Relaxed surfaces of Sr2PdSn6 (Cmce)

Miller indices refer to the conventional cell with roughly a = 9.4 Å, b = 9.2 Å, c = 25.0 Å. A slab's termination, or an adsorbate's site, needn't be the most stable one. Unless it was free, the lattice is the bulk crystal's, which may come from another functional.

A (111) slab (8 Pd, 48 Sn and 16 Sr atoms), relaxed in r2SCAN:
72
Lattice="6.3949 0 0 0.076 25.936 0 0 0 27.3027" pbc="T T F"
Sn 1.196 8.94 7.681
Sr 4.396 8.147 7.755
Sn 5.034 2.328 8.088
Sn 1.983 2.876 8.13
Sn 3.633 24.149 8.506
Sn 2.039 5.84 8.586
Sr 0.615 25.558 8.764
Sn 5.527 5.051 8.906
Sr 2.318 20.991 9.287
Sn 5.555 22.364 9.321
Sn 0.692 15.043 9.394
Pd 5.512 19.744 9.469
Sn 2.353 10.699 9.621
Sn 4.106 15.097 9.726
Sr 5.571 11.947 10.124
Sn 0.814 17.841 10.146
Sn 3.772 17.913 10.228
Pd 3.831 6.252 10.637
Pd 2.329 13.252 10.583
Sn 2.335 1.8 10.904
Sn 5.294 1.881 11.043
Sr 0.629 7.687 10.972
Sn 3.873 8.843 11.113
Sn 0.824 23.532 11.465
Sn 2.084 4.562 11.705
Sr 3.969 24.72 11.928
Sn 5.528 4.614 11.958
Pd 0.617 0.181 12.292
Sn 0.55 14.238 12.428
Sr 5.487 20.197 12.386
Sn 3.984 14.115 12.619
Sn 2.239 21.367 12.703
Sn 0.796 17.057 13.012
Sn 5.5 10.123 13.051
Sn 3.774 17.007 13.051
Sr 2.277 11.164 13.281
Sr 3.814 6.889 14.021
Sn 2.317 1.046 14.252
Sn 5.295 0.996 14.29
Sn 0.591 7.93 14.251
Sn 3.928 22.622 14.599
Sn 2.107 3.938 14.684
Sn 5.541 3.815 14.874
Sr 0.68 23.793 14.917
Pd 5.474 17.872 15.011
Sn 0.563 13.439 15.344
Sr 2.198 19.27 15.374
Sn 4.007 13.492 15.597
Sn 5.343 20.458 15.838
Sn 2.218 9.211 16.19
Sr 5.462 10.366 16.331
Sn 0.797 16.172 16.26
Sn 3.756 16.254 16.399
Pd 3.762 4.801 16.719
Pd 2.26 11.801 16.666
Sn 2.319 0.14 17.074
Sn 5.277 0.213 17.157
Sr 0.52 6.106 17.179
Sn 1.985 2.956 17.577
Sn 3.738 7.354 17.681
Pd 0.655 24.245 17.833
Sn 5.399 3.011 17.909
Sn 0.611 21.625 17.982
Sr 3.849 22.998 18.016
Sn 0.564 13.002 18.396
Sr 5.552 18.431 18.538
Sn 4.052 12.214 18.717
Sn 2.534 19.841 18.797
Sn 4.108 15.177 19.173
Sn 1.057 15.725 19.215
Sr 1.695 9.906 19.548
Sn 4.895 9.113 19.622

A (111) slab (8 Pd, 48 Sn and 16 Sr atoms), relaxed in r2SCAN with the first 28 atoms held:
72
Lattice="6.3949 0 0 0.076 25.936 0 0 0 28.8313" pbc="T T F"
Sn 3.878 8.776 11.882
Sn 0.718 23.426 12.31
Sn 2.149 4.492 12.535
Sn 5.553 4.502 12.544
Sr 3.907 24.647 12.615
Pd 0.63 0.098 12.96
Sr 5.492 20.13 13.121
Sn 0.58 14.3 13.391
Sn 3.988 14.285 13.399
Sn 2.297 21.347 13.429
Sn 5.456 10.067 13.859
Sn 0.782 17.113 13.901
Sn 3.773 17.126 13.897
Sr 2.256 11.283 14.17
Sr 3.835 6.77 14.661
Sn 2.318 0.928 14.934
Sn 5.309 0.941 14.93
Sn 0.635 7.986 14.973
Sn 2.103 3.768 15.432
Sn 5.511 3.753 15.44
Sn 3.87 22.642 15.402
Sr 0.675 23.859 15.71
Pd 5.461 17.956 15.871
Sr 2.26 19.343 16.216
Sn 0.538 13.552 16.287
Sn 3.941 13.561 16.296
Sn 5.449 20.564 16.521
Sn 2.213 9.277 16.949
Sn 0.726 17.568 8.213
Sn 4.004 17.5 8.262
Sr 4.397 8.115 8.545
Sn 1.134 9.027 8.628
Sn 3.802 24.043 9.15
Sn 1.888 6.058 9.162
Sn 5.514 4.667 9.586
Sr 0.68 25.376 9.561
Pd 5.507 19.442 9.793
Sr 2.319 20.885 9.828
Sn 0.668 15.136 10.04
Sn 5.533 22.139 10.121
Sn 4.012 15.152 10.213
Sn 2.371 10.774 10.504
Sr 5.575 12.031 10.988
Sn 0.849 17.943 11.148
Pd 3.819 6.161 11.23
Sn 3.719 18.01 11.163
Pd 2.304 13.4 11.394
Sn 5.364 1.79 11.498
Sn 2.375 1.763 11.737
Sr 0.638 7.623 11.781
Sr 5.453 10.43 17.05
Sn 3.716 16.291 17.094
Sn 0.727 16.263 17.333
Pd 3.787 4.653 17.437
Pd 2.272 11.892 17.602
Sn 2.372 0.043 17.668
Sn 5.242 0.11 17.684
Sr 0.516 6.022 17.844
Sn 3.72 7.279 18.327
Sn 2.079 2.902 18.619
Sn 0.634 21.85 18.71
Sn 5.423 2.918 18.792
Sr 3.848 23.104 19.003
Pd 0.66 24.547 19.039
Sn 0.577 13.386 19.246
Sr 5.487 18.613 19.271
Sn 4.203 11.995 19.669
Sn 2.365 19.947 19.682
Sn 4.957 9.026 20.203
Sr 1.694 9.938 20.287
Sn 5.365 0.485 20.618
Sn 2.087 0.553 20.569

A (112) slab (8 Pd, 48 Sn and 16 Sr atoms), relaxed in r2SCAN with the first 30 atoms held:
72
Lattice="6.3949 0 0 0.152 28.2018 0 0 0 26.0034" pbc="T T F"
Sn 0.614 12.305 10.835
Sn 4.017 12.312 10.846
Sn 2.149 1.391 10.883
Sn 5.553 1.398 10.894
Sr 5.496 9.109 11.117
Sn 3.878 5.714 11.187
Pd 5.537 16.692 11.397
Pd 2.302 10.379 11.772
Sr 2.336 17.97 12.038
Sn 3.946 21.367 11.969
Sn 0.829 14.769 12.332
Sn 3.816 14.762 12.317
Sn 2.47 25.589 12.44
Sn 5.461 25.602 12.44
Sr 0.751 22.487 12.537
Sn 5.525 19.094 12.604
Sn 5.456 6.539 13.399
Sr 3.835 3.146 13.458
Sn 2.103 0.048 13.55
Sn 5.511 0.032 13.555
Sn 0.58 10.771 13.874
Sn 3.988 10.755 13.878
Sn 0.635 4.265 14.029
Sr 2.256 7.657 13.97
Sn 0.718 19.911 14.824
Sr 5.492 16.518 14.891
Sn 0.782 13.403 14.989
Sn 3.773 13.417 14.988
Sn 2.427 24.243 15.111
Sn 5.414 24.237 15.096
Sr 3.713 5.487 7.744
Sn 4.794 8.672 7.822
Sn 5.34 1.774 7.948
Sn 2.239 1.814 7.957
Sn 0.723 7.132 8.062
Sn 4.006 13.408 8.104
Sr 2.053 10.495 8.179
Sn 0.65 13.592 8.175
Sn 0.626 22.766 9.094
Sr 5.576 19.477 9.26
Sn 2.446 27.133 9.296
Sn 5.512 27.128 9.334
Sn 0.863 16.2 9.38
Sn 3.782 15.972 9.468
Sn 2.394 20.68 9.636
Sr 3.925 23.957 9.642
Pd 3.853 3.274 9.954
Pd 0.779 25.197 10.323
Sn 2.364 8.012 10.375
Sr 0.664 4.547 10.491
Sn 2.301 17.676 15.523
Sr 3.901 21.076 15.542
Pd 3.795 0.44 15.663
Pd 0.706 22.347 16.066
Sr 0.677 1.653 16.344
Sn 2.184 4.863 16.428
Sn 0.552 9.409 16.549
Sn 3.993 9.391 16.534
Sn 5.605 26.713 16.648
Sn 2.29 26.694 16.684
Sr 5.409 6.101 16.807
Sn 4.003 2.822 16.934
Pd 2.268 7.436 16.898
Pd 5.473 14.025 17.055
Sn 0.784 12.046 17.723
Sn 3.791 12.018 17.719
Sr 2.354 15.182 17.799
Sn 3.844 18.471 17.858
Sn 2.282 23.765 18.024
Sn 5.602 23.833 18.028
Sr 0.677 19.635 18.166
Sn 5.685 16.417 18.329

A (223) slab (16 Pd, 96 Sn and 32 Sr atoms), relaxed in r2SCAN with the first 72 atoms held:
144
Lattice="6.3949 0 0 0.228 53.8066 0 0 0 25.6036" pbc="T T F"
Sn 2.503 28.345 10.702
Sn 5.49 28.337 10.687
Sn 0.766 41.785 10.701
Sn 4.169 41.793 10.712
Pd 4.017 32.761 10.78
Pd 5.689 46.207 10.795
Sn 2.394 1.357 10.891
Sn 5.385 1.371 10.888
Sn 5.532 10.559 10.875
Sn 0.656 14.819 10.898
Sn 4.064 14.803 10.904
Sn 0.794 24.008 10.875
Sn 2.441 37.462 10.867
Sn 4.098 50.916 10.869
Sr 3.911 7.192 11.292
Sr 2.332 11.732 11.324
Sr 5.568 20.64 11.301
Sr 3.982 25.185 11.319
Sr 0.823 34.094 11.296
Sr 5.648 38.637 11.32
Sr 2.488 47.545 11.298
Sr 0.903 52.09 11.315
Sn 2.179 4.121 11.712
Sn 5.587 4.106 11.718
Sn 0.711 8.365 11.742
Sn 0.858 17.553 11.728
Sn 3.849 17.567 11.726
Sn 2.373 21.814 11.747
Sn 4.03 35.268 11.75
Sn 5.677 48.723 11.742
Pd 0.782 26.523 11.821
Pd 2.454 39.969 11.837
Sn 2.301 30.938 11.905
Sn 5.705 30.946 11.915
Sn 0.981 44.393 11.929
Sn 3.967 44.386 11.915
Sn 2.351 0.302 13.689
Sn 5.338 0.294 13.674
Sn 0.614 13.741 13.688
Sn 4.017 13.75 13.699
Pd 3.865 4.718 13.767
Pd 5.537 18.164 13.782
Sn 2.289 9.419 13.854
Sn 3.946 22.873 13.856
Sn 2.47 27.121 13.878
Sn 5.461 27.134 13.875
Sn 5.608 36.323 13.862
Sn 0.732 40.582 13.885
Sn 4.14 40.566 13.891
Sn 0.87 49.771 13.862
Sr 0.671 6.051 14.284
Sr 5.496 10.593 14.307
Sr 2.336 19.502 14.285
Sr 0.751 24.047 14.302
Sr 3.987 32.956 14.28
Sr 2.408 37.495 14.311
Sr 5.644 46.404 14.289
Sr 4.058 50.949 14.306
Sn 3.878 7.225 14.737
Sn 5.525 20.68 14.729
Sn 2.255 29.884 14.7
Sn 5.663 29.869 14.706
Sn 0.787 34.128 14.729
Sn 0.934 43.317 14.715
Sn 3.925 43.33 14.713
Sn 2.449 47.578 14.735
Pd 2.302 11.926 14.824
Pd 0.858 52.287 14.809
Sn 2.149 2.894 14.892
Sn 5.553 2.903 14.903
Sn 3.816 16.342 14.902
Sn 0.829 16.35 14.917
Sn 2.121 11.587 7.838
Sn 3.84 25.086 7.784
Sn 5.402 29.184 7.843
Sn 2.382 29.288 7.905
Sn 5.289 38.202 7.936
Sn 4.132 42.64 7.888
Sn 0.769 42.707 7.886
Sn 0.714 51.848 7.884
Sn 5.381 2.423 8.001
Sn 2.384 2.453 8.031
Sn 0.657 15.924 8.013
Sn 4.049 15.954 8.067
Sr 0.754 8.399 8.29
Sr 5.474 12.828 8.3
Sr 2.396 21.857 8.318
Sr 0.764 26.293 8.295
Sr 3.968 35.075 8.333
Sr 2.318 39.699 8.294
Sr 4.048 53.125 8.284
Pd 3.9 7.07 8.353
Pd 5.567 20.552 8.363
Sr 5.708 48.678 8.361
Sn 5.617 23.153 8.546
Sn 3.995 9.667 8.559
Sn 0.888 36.442 8.578
Sn 2.555 49.894 8.64
Pd 0.689 0.544 8.902
Sn 2.169 5.183 8.925
Sn 5.613 5.154 8.92
Pd 2.351 14.04 8.905
Sn 0.887 18.643 8.948
Sn 5.751 31.853 8.93
Sn 2.248 32.001 8.872
Sn 1.038 45.391 8.91
Sn 3.949 45.354 8.919
Sn 3.823 18.677 8.955
Sn 2.496 26.011 16.649
Sn 4.071 12.686 16.732
Sn 0.568 12.834 16.674
Sn 5.432 26.045 16.656
Pd 3.968 30.647 16.698
Sn 0.706 39.533 16.683
Sn 4.15 39.505 16.679
Pd 5.63 44.143 16.701
Sn 2.597 53.14 16.685
Sn 5.509 53.103 16.694
Sn 5.431 8.246 17.025
Sn 2.324 35.021 17.044
Sn 3.992 48.6 16.964
Sn 0.701 21.534 17.058
Pd 0.752 24.135 17.241
Sr 0.839 49.816 17.243
Sr 4.001 4.988 17.31
Sr 2.351 9.612 17.271
Sr 5.555 18.394 17.309
Sr 3.923 22.831 17.286
Sr 0.845 31.86 17.304
Sr 5.565 36.288 17.313
Pd 2.419 37.618 17.251
Sr 2.499 45.369 17.32
Sn 2.27 28.733 17.537
Sn 5.662 28.763 17.591
Sn 3.935 42.234 17.573
Sn 0.938 42.265 17.603
Sn 2.187 2.047 17.715
Sn 5.55 1.981 17.717
Sn 1.03 6.486 17.668
Sn 3.937 15.4 17.698
Sn 5.833 46.646 17.72
Sn 0.917 15.504 17.761
Sn 2.478 19.601 17.82
Sn 4.198 33.101 17.766

A (110) slab (8 Pd, 48 Sn and 16 Sr atoms), relaxed in r2SCAN:
72
Lattice="6.3949 0 0 0 25.1354 0 0 0 26.7932" pbc="T T F"
Sn 1.168 11.097 7.633
Sn 0.748 17.108 7.582
Sn 0.611 0.713 7.721
Sr 3.85 2.062 7.876
Sr 4.365 10.307 7.899
Sn 3.615 20.366 8.01
Sn 0.461 19.942 8.114
Sn 4.204 17.528 8.194
Pd 0.716 3.28 8.27
Sn 2.36 13.216 9.099
Sn 2.143 8.115 9.228
Sn 2.333 5.069 9.341
Sr 5.567 14.502 9.288
Sr 5.497 23.003 9.319
Sn 2.284 24.227 9.27
Pd 2.383 15.914 9.449
Sn 5.316 4.797 9.525
Sn 5.665 7.615 9.819
Sn 0.538 17.44 10.716
Sn 3.888 0.811 10.969
Sr 0.686 2.063 11.018
Sn 3.884 11.752 11
Sn 3.807 20.17 10.975
Sn 0.855 20.318 11.013
Pd 3.845 9.109 11.138
Sr 0.66 10.567 11.111
Sn 4.004 17.258 11.235
Sn 2.347 4.824 12.344
Sn 5.299 4.905 12.501
Sn 2.058 7.674 12.519
Sr 2.277 14.591 12.528
Sn 5.504 13.477 12.555
Sr 2.297 23.036 12.591
Sn 5.475 24.253 12.573
Pd 5.452 21.539 12.651
Sn 5.5 7.788 12.856
Sn 0.591 17.348 13.937
Pd 0.639 3.596 14.142
Sn 0.616 0.883 14.22
Sr 3.794 2.099 14.202
Sn 0.587 11.659 14.238
Sr 3.814 10.545 14.265
Sn 4.033 17.461 14.274
Sn 0.792 20.23 14.292
Sn 3.744 20.311 14.449
Sn 2.087 7.877 15.558
Sr 5.431 14.568 15.682
Pd 2.246 16.026 15.655
Sn 5.236 4.817 15.78
Sn 2.284 4.966 15.818
Sn 2.207 13.383 15.794
Sr 5.405 23.073 15.775
Sn 2.203 24.324 15.824
Sn 5.553 7.695 16.077
Sn 0.425 17.52 16.974
Pd 3.708 9.221 17.344
Sn 0.775 20.339 17.268
Sn 3.807 0.909 17.523
Sr 0.594 2.132 17.475
Sr 0.524 10.633 17.505
Sn 3.758 20.067 17.452
Sn 3.948 17.02 17.565
Sn 3.731 11.919 17.694
Pd 5.375 21.855 18.524
Sn 1.887 7.608 18.599
Sn 5.63 5.193 18.679
Sn 2.476 4.77 18.783
Sr 1.726 14.828 18.894
Sr 2.241 23.073 18.917
Sn 5.48 24.423 19.072
Sn 5.343 8.027 19.211
Sn 4.923 14.039 19.16

A (101) slab (12 Pd, 72 Sn and 24 Sr atoms), relaxed in r2SCAN:
108
Lattice="8.9899 0 0 0 26.731 0 0 0 27.2532" pbc="T T F"
Sn 2.949 4.915 8.033
Sn 8.258 4.899 8.028
Sr 1.125 13.301 8.04
Sn 0.732 18.264 8.028
Sn 6.041 18.28 8.033
Sr 7.865 26.667 8.04
Sr 5.62 13.256 8.066
Sr 3.37 26.621 8.066
Sn 1.126 2.541 8.571
Pd 1.102 6.871 8.565
Sn 1.102 9.531 8.574
Sn 7.864 15.907 8.571
Pd 7.888 20.237 8.565
Sn 7.888 22.897 8.574
Sn 5.624 9.575 8.778
Sn 3.366 22.941 8.778
Sn 5.601 2.246 8.972
Sn 3.389 15.612 8.972
Sn 3.339 11.151 9.323
Sn 5.651 24.517 9.323
Sn 7.883 11.17 9.41
Sn 1.107 24.536 9.41
Sn 5.608 4.994 9.742
Sn 3.382 18.359 9.742
Pd 1.105 0.367 10.424
Sn 1.111 4.959 10.441
Pd 7.885 13.732 10.424
Sn 7.879 18.324 10.441
Sr 3.434 7.638 10.639
Sr 7.787 7.626 10.641
Sr 1.203 20.991 10.641
Sr 5.556 21.004 10.639
Sn 3.491 1.558 10.995
Sn 7.712 1.563 10.995
Sn 1.278 14.929 10.995
Sn 5.498 14.923 10.995
Sr 1.131 11.453 12.063
Sr 5.626 11.467 12.086
Sr 3.364 24.833 12.086
Sr 7.859 24.818 12.063
Sn 3.281 4.145 12.202
Sn 7.93 4.147 12.206
Sn 1.06 17.513 12.206
Sn 5.708 17.51 12.202
Pd 5.604 5.414 12.495
Pd 3.386 18.78 12.495
Sn 5.606 0.763 12.923
Sn 3.384 14.128 12.923
Sn 1.108 0.676 13.132
Sn 7.882 14.041 13.132
Sn 1.089 7.838 13.295
Sn 5.65 7.947 13.336
Sn 7.901 21.204 13.295
Sn 3.34 21.312 13.336
Sn 3.34 9.496 13.917
Sn 5.65 22.862 13.917
Sn 7.901 9.604 13.958
Sn 1.089 22.97 13.958
Sn 1.108 3.401 14.122
Sn 7.882 16.767 14.122
Sn 5.606 3.315 14.33
Sn 3.384 16.68 14.33
Pd 3.386 12.028 14.759
Pd 5.604 25.394 14.759
Sn 1.06 13.295 15.047
Sn 7.93 26.661 15.047
Sn 5.708 13.298 15.051
Sn 3.281 26.664 15.051
Sr 3.364 5.976 15.167
Sr 7.859 5.99 15.19
Sr 5.626 19.341 15.167
Sr 1.131 19.355 15.19
Sn 3.491 2.519 16.258
Sn 7.712 2.514 16.259
Sn 1.278 15.88 16.259
Sn 5.498 15.885 16.258
Sr 1.203 9.817 16.612
Sr 5.556 9.804 16.614
Sr 3.434 23.17 16.614
Sr 7.787 23.183 16.612
Pd 1.105 3.71 16.83
Sn 7.879 12.484 16.812
Pd 7.885 17.076 16.83
Sn 1.111 25.85 16.812
Sn 3.382 12.449 17.511
Sn 5.608 25.815 17.511
Sn 1.107 6.273 17.843
Sn 7.883 19.638 17.843
Sn 5.651 6.291 17.93
Sn 3.339 19.657 17.93
Sn 5.601 1.831 18.281
Sn 3.389 15.197 18.281
Sn 3.366 7.868 18.475
Sn 5.624 21.233 18.475
Sn 1.126 1.536 18.682
Sn 7.888 7.912 18.68
Pd 7.888 10.572 18.689
Sn 7.864 14.901 18.682
Sn 1.102 21.277 18.68
Pd 1.102 23.937 18.689
Sr 7.865 4.142 19.213
Sr 3.37 4.187 19.187
Sn 0.732 12.544 19.225
Sn 6.041 12.528 19.22
Sr 1.125 17.507 19.213
Sr 5.62 17.553 19.187
Sn 2.949 25.894 19.22
Sn 8.258 25.91 19.225

A (001) slab (4 Pd, 24 Sn and 8 Sr atoms), relaxed in r2SCAN with the first 19 atoms held:
36
Lattice="6.3949 0 0 -0.076 6.3945 0 0 0 39.1062" pbc="T T F"
Pd 0.782 0.791 13.382
Sn 2.47 2.499 14.673
Sn 5.461 2.492 14.685
Sn 2.427 5.49 14.685
Sn 5.414 5.479 14.672
Sn 2.255 2.282 17.548
Sn 5.663 2.293 17.536
Sn 2.225 5.69 17.536
Sn 5.629 5.697 17.547
Pd 3.941 3.988 18.838
Sr 3.987 0.794 20.268
Sr 0.747 3.996 20.268
Sn 0.787 0.796 21.523
Sn 3.954 4.001 21.526
Sn 2.365 2.393 23.262
Sn 5.532 5.598 23.265
Sr 5.572 2.399 24.52
Sr 2.332 5.6 24.52
Pd 2.378 2.406 25.949
Sr 5.551 2.403 8.126
Sr 2.337 5.579 8.126
Sn 2.359 2.387 8.889
Sn 5.528 5.594 8.887
Sn 0.784 0.793 10.72
Sn 3.944 3.991 10.725
Sr 3.981 0.794 11.956
Sr 0.746 3.99 11.956
Sn 0.688 0.696 27.249
Sn 4.055 0.741 27.328
Sn 0.693 4.063 27.328
Sn 4.063 4.112 27.257
Sn 0.92 0.931 30.124
Sn 3.829 3.875 30.136
Sn 3.864 0.933 30.214
Sn 0.887 3.875 30.214
Pd 5.536 5.602 31.113

A (113) slab (12 Pd, 72 Sn and 24 Sr atoms), relaxed in r2SCAN with the first 47 atoms held:
108
Lattice="6.3949 0 0 0.228 31.6194 0 0 0 30.6078" pbc="T T F"
Sn 2.301 26.537 11.93
Sn 5.705 26.542 11.942
Sr 0.823 29.736 12.241
Sr 0.751 19.249 12.276
Sn 2.47 22.317 12.74
Sn 5.461 22.331 12.741
Sn 2.213 1.469 12.783
Sn 4.03 30.734 13.008
Sn 0.782 9.872 13.05
Sn 3.773 9.886 13.052
Sr 5.492 12.953 13.516
Sr 5.42 2.467 13.551
Sn 0.538 5.661 13.849
Sn 3.941 5.666 13.862
Sn 0.718 16.303 14.061
Sn 2.297 13.953 14.276
Sn 2.255 24.735 14.311
Sn 5.663 24.718 14.313
Pd 2.226 3.598 14.424
Sr 3.907 17.307 14.821
Sr 3.987 27.799 14.779
Sn 2.427 20.512 15.124
Sn 5.414 20.509 15.108
Pd 5.461 9.876 15.193
Sn 5.608 31.147 15.333
Sn 0.787 28.796 15.542
Pd 0.706 18.448 15.682
Sn 0.753 7.814 15.767
Sn 3.74 7.811 15.75
Sr 2.18 0.524 16.096
Sr 2.26 11.016 16.054
Pd 3.941 24.725 16.451
Sn 0.504 3.605 16.562
Sn 3.912 3.589 16.563
Sn 3.87 14.371 16.599
Sn 5.449 12.02 16.814
Sn 2.225 22.657 17.013
Sn 5.629 22.663 17.025
Sr 0.747 25.857 17.324
Sr 0.675 15.37 17.359
Sn 2.394 18.438 17.823
Sn 5.385 18.451 17.825
Sn 2.365 29.209 17.866
Sn 0.706 5.993 18.133
Sn 3.697 6.006 18.135
Sn 3.954 26.854 18.092
Sr 5.572 30.207 18.634
Sn 1.461 5.066 8.027
Sn 0.57 12.544 8.029
Sn 3.831 12.73 7.989
Sn 3.097 2.694 8.248
Sr 4.999 6.53 8.401
Sr 5.554 16.951 8.551
Sn 3.725 9.687 8.653
Sn 0.397 9.613 8.897
Sn 0.607 20.158 8.935
Sn 2.37 17.988 9.047
Sn 5.518 27.475 9.133
Sn 2.402 27.489 9.154
Pd 2.082 7.506 9.345
Sr 3.906 21.228 9.677
Sr 4.406 31.457 9.68
Sn 5.653 3.498 9.805
Sn 2.433 24.415 9.924
Sn 5.504 24.402 9.967
Sn 1.048 1.174 10.093
Pd 5.452 13.734 10.12
Pd 0.775 22.325 10.58
Sn 3.746 11.729 10.796
Sr 2.311 14.979 10.82
Sn 0.84 11.828 10.908
Sr 2.321 4.449 11.198
Pd 4.027 28.577 11.322
Sn 0.424 7.483 11.458
Sn 3.846 7.509 11.455
Sn 3.951 18.294 11.475
Sn 5.484 15.897 11.739
Sr 5.359 9.068 18.602
Sn 0.428 1.697 18.733
Sn 3.916 1.718 18.763
Sn 0.65 12.388 19.132
Sn 5.591 20.857 19.344
Sn 2.168 9.979 19.399
Sn 2.142 20.847 19.355
Pd 2.403 31.377 19.491
Sn 5.195 16.389 19.883
Sr 3.892 23.926 19.904
Sr 3.797 13.3 20.052
Sn 2.286 16.637 20.17
Pd 5.392 5.958 20.279
Sn 5.53 27.155 20.493
Pd 0.636 14.539 20.732
Sn 0.667 3.865 20.777
Sn 3.725 3.86 20.815
Sn 0.705 24.863 20.933
Sr 2.294 28.106 21.026
Sr 2.244 7.045 21.196
Pd 3.859 20.312 21.311
Sn 0.642 0.898 21.591
Sn 3.787 0.863 21.589
Sn 3.756 10.283 21.829
Sn 5.547 8.129 21.93
Sn 5.631 18.456 22.028
Sr 0.62 21.651 22.223
Sr 0.569 11.348 22.321
Sn 2.182 18.519 22.465
Sn 5.441 15.593 22.785
Sn 2.237 15.465 22.914

A (100) slab (12 Pd, 72 Sn and 24 Sr atoms), relaxed in r2SCAN:
108
Lattice="8.9899 0 0 0 25.1354 0 0 0 29.3299" pbc="T T F"
Sr 8.263 2.925 8.346
Sr 3.768 9.643 8.346
Sr 5.222 15.492 8.346
Sr 0.727 22.211 8.346
Sn 5.282 6.107 8.524
Sn 0.788 6.461 8.524
Sn 8.202 18.675 8.524
Sn 3.707 19.028 8.524
Sn 5.524 1.036 9.605
Sn 1.029 11.532 9.605
Sn 7.961 13.604 9.605
Sn 3.466 24.099 9.605
Sn 1.237 0.715 9.827
Sn 2.769 4.32 9.768
Sn 7.264 8.248 9.768
Sn 5.732 11.852 9.827
Sn 3.257 13.283 9.827
Sn 1.726 16.888 9.768
Sn 6.221 20.815 9.768
Sn 7.752 24.42 9.827
Pd 5.495 3.713 10.087
Pd 1 8.855 10.087
Pd 7.989 16.28 10.087
Pd 3.495 21.423 10.087
Sn 7.668 5.358 10.456
Sn 3.173 7.209 10.456
Sn 5.817 17.926 10.456
Sn 1.322 19.777 10.456
Sr 3.334 1.992 12.302
Sr 7.815 2.049 12.299
Sn 1.118 4.898 12.312
Sn 5.613 7.67 12.312
Sr 3.32 10.518 12.299
Sr 7.829 10.575 12.302
Sr 1.161 14.56 12.302
Sr 5.67 14.617 12.299
Sn 3.377 17.466 12.312
Sn 7.872 20.237 12.312
Sr 1.175 23.086 12.299
Sr 5.656 23.143 12.302
Sn 5.48 4.747 12.619
Sn 0.985 7.821 12.619
Sn 8.005 17.315 12.619
Sn 3.51 20.388 12.619
Sn 1.13 0.853 14.665
Sn 5.598 0.927 14.665
Pd 1.018 3.506 14.665
Sn 7.611 4.747 14.665
Sn 3.324 4.929 14.665
Sn 7.819 7.639 14.665
Sn 3.116 7.821 14.665
Pd 5.513 9.062 14.665
Sn 1.103 11.64 14.665
Sn 5.625 11.715 14.665
Sn 3.365 13.421 14.665
Sn 7.887 13.495 14.665
Pd 3.476 16.073 14.665
Sn 5.874 17.314 14.665
Sn 1.171 17.496 14.665
Sn 5.666 20.207 14.665
Sn 1.379 20.389 14.665
Pd 7.971 21.63 14.665
Sn 3.392 24.208 14.665
Sn 7.86 24.282 14.665
Sn 5.48 4.747 16.711
Sn 0.985 7.821 16.711
Sn 8.005 17.315 16.711
Sn 3.51 20.388 16.711
Sr 3.334 1.992 17.027
Sr 7.815 2.049 17.031
Sn 1.118 4.898 17.018
Sn 5.613 7.67 17.018
Sr 3.32 10.518 17.031
Sr 7.829 10.575 17.027
Sr 1.161 14.56 17.027
Sr 5.67 14.617 17.031
Sn 3.377 17.466 17.018
Sn 7.872 20.237 17.018
Sr 1.175 23.086 17.031
Sr 5.656 23.143 17.027
Sn 7.668 5.358 18.873
Sn 3.173 7.209 18.873
Sn 5.817 17.926 18.873
Sn 1.322 19.777 18.873
Pd 5.495 3.713 19.242
Pd 1 8.855 19.242
Pd 7.989 16.28 19.242
Pd 3.495 21.423 19.242
Sn 1.237 0.715 19.503
Sn 5.732 11.852 19.503
Sn 3.257 13.283 19.503
Sn 7.752 24.42 19.503
Sn 2.769 4.32 19.562
Sn 7.264 8.248 19.562
Sn 1.726 16.888 19.562
Sn 6.221 20.815 19.562
Sn 5.524 1.036 19.725
Sn 1.029 11.532 19.725
Sn 7.961 13.604 19.725
Sn 3.466 24.099 19.725
Sn 5.282 6.107 20.806
Sn 0.788 6.461 20.806
Sn 8.202 18.675 20.806
Sn 3.707 19.028 20.806
Sr 8.263 2.925 20.984
Sr 3.768 9.643 20.984
Sr 5.222 15.492 20.984
Sr 0.727 22.211 20.984
